Relaxed structures from a DFT study of Al on Si's site next to F on O's site in SiO2 (P3221)

They can include metastable forms, forms that only their symmetry keeps from distorting, and reference structures, such as a clean host or a free molecule. Many lattices were held, and may come from another functional. Learned potentials proposed many of the starting structures, and made any amorphous part.

A supercell with the defect (1 Al, 1 F, 95 O and 47 Si atoms, charge +1, net moment 1 μB), relaxed in HSE06:
144
Lattice="-12.2981 4.2602 0 -2.4596 -12.7805 0 7.3788 4.2602 10.8321" pbc="T T T"
Si -8.522 -6.252 0.022
Si -3.602 -6.279 0.002
Si -10.998 -1.989 0.031
Si -8.519 2.244 0.01
O -4.607 -10.266 0.637
O -12.001 -6.038 0.624
O -4.616 -1.711 0.637
O -11.993 2.448 0.59
O -7.073 -6.012 0.687
O -2.147 -6.032 0.652
O -9.538 -1.705 0.65
O -7.064 2.461 0.651
O -7.077 -2.475 1.147
O -9.537 1.73 1.147
O -4.598 1.737 1.141
O -2.164 -11.032 1.162
O -9.535 -6.755 1.175
O -4.603 -6.767 1.175
O -11.974 -2.508 1.209
O -2.164 -2.463 1.19
Si -3.621 -10.78 1.802
Si -11.002 -6.523 1.793
Si -6.054 -6.528 1.822
Si -1.143 -6.514 1.818
Si -8.53 -2.23 1.793
Si -3.629 -2.219 1.806
Si -10.999 1.979 1.776
Si -6.049 1.955 1.796
O -9.066 -3.622 2.414
O -4.175 -3.609 2.414
O -11.521 0.61 2.441
O -1.709 0.636 2.45
O -11.51 -7.895 2.457
O -6.572 -7.911 2.47
O -1.659 -7.903 2.454
O -6.565 0.582 2.453
O -10.951 -5.384 2.942
O 1.366 -1.142 2.918
O -3.544 -9.658 2.966
O -5.971 -5.434 3.016
O -1.097 -5.4 2.989
O -8.452 -1.15 2.986
O -3.568 -1.128 2.992
O -5.975 3.075 2.96
Si -7.508 -8.569 3.598
Si -2.579 -8.546 3.6
Si -0.148 -4.253 3.615
Si -10.023 -4.225 3.553
Si -5.059 -4.239 3.595
Si -7.506 -0.014 3.622
Si -2.625 0.015 3.624
Si -10 4.242 3.593
O -8.478 -7.428 4.229
O -10.932 -3.104 4.248
O 1.359 1.117 4.247
O -3.496 -7.366 4.251
O -6.009 -3.153 4.299
O -1.077 -3.108 4.26
O -8.434 1.134 4.26
O -3.565 1.143 4.29
O -9.075 -4.887 4.709
O -4.058 -4.828 4.734
O -1.663 -9.156 4.771
O 0.795 -4.867 4.773
O -6.573 -0.636 4.782
O -1.659 -0.597 4.761
O -9.064 3.623 4.754
O -4.143 3.647 4.807
Si -8.708 -6.302 5.312
Si -3.489 -6.188 5.341
Si 1.325 -6.243 5.412
Si -6.064 -2.009 5.442
Si -1.127 -1.972 5.406
Si 1.297 2.231 5.409
Si -8.533 2.254 5.416
Si -3.642 2.252 5.459
F -7.183 -6.046 5.977
O -9.508 -1.768 6.04
O 0.331 -1.736 6.041
O 2.759 2.465 6.048
O -2.084 -5.956 6.053
O -4.604 -1.782 6.078
O -7.085 2.519 6.075
O -2.183 2.507 6.087
O -4.548 -6.753 6.474
O 0.341 -6.751 6.588
O -7.066 -2.512 6.603
O -2.119 -2.451 6.584
O 2.766 -2.506 6.579
O -4.65 1.767 6.62
O 0.291 1.76 6.573
O -7.093 6.032 6.576
Si -1.107 -6.497 7.235
Si -8.535 -2.278 7.222
Si -3.567 -2.212 7.232
Si 1.311 -2.249 7.217
Si -6.125 1.953 7.246
Si -1.157 2.012 7.23
Si 3.731 1.993 7.24
Al -6.08 -6.691 7.261
O -1.672 -7.875 7.838
O -9.052 -3.683 7.823
O -6.657 0.537 7.805
O -4.328 4.708 7.835
O -4.014 -3.596 7.929
O 0.78 -3.626 7.86
O -1.651 0.642 7.902
O 3.259 0.603 7.879
O -5.838 -5.344 8.265
O 3.793 -5.452 8.414
O -1.069 -5.391 8.401
O -3.537 -1.089 8.383
O 1.374 -1.137 8.386
O 3.815 3.122 8.378
O -1.083 3.158 8.363
O -6.127 2.974 8.5
Si 2.318 -8.53 9.011
Si -0.132 -4.243 9.037
Si -7.557 -0.036 9.019
Si 2.316 -0.011 9.043
Si -0.136 4.283 9.009
Si -4.973 -4.212 9.055
Si -2.591 0.024 9.057
Si -5.191 4.156 9.069
O -1.081 5.43 9.636
O 1.406 -7.374 9.654
O -5.998 -3.142 9.669
O -1.065 -3.11 9.695
O 3.834 -3.143 9.679
O 1.398 1.15 9.676
O -3.532 1.154 9.707
O -6.096 5.341 9.689
O 5.723 3.611 10.149
O -4.109 -4.871 10.234
O 0.803 -4.875 10.189
O -6.598 -0.641 10.17
O -1.662 -0.613 10.21
O 3.247 -0.639 10.198
O -4.205 3.628 10.233
O 0.794 3.659 10.165
Si 1.322 -6.261 10.819
Si -6.085 -2.012 10.829
Si 6.203 2.228 10.825
Si 1.313 2.282 10.822
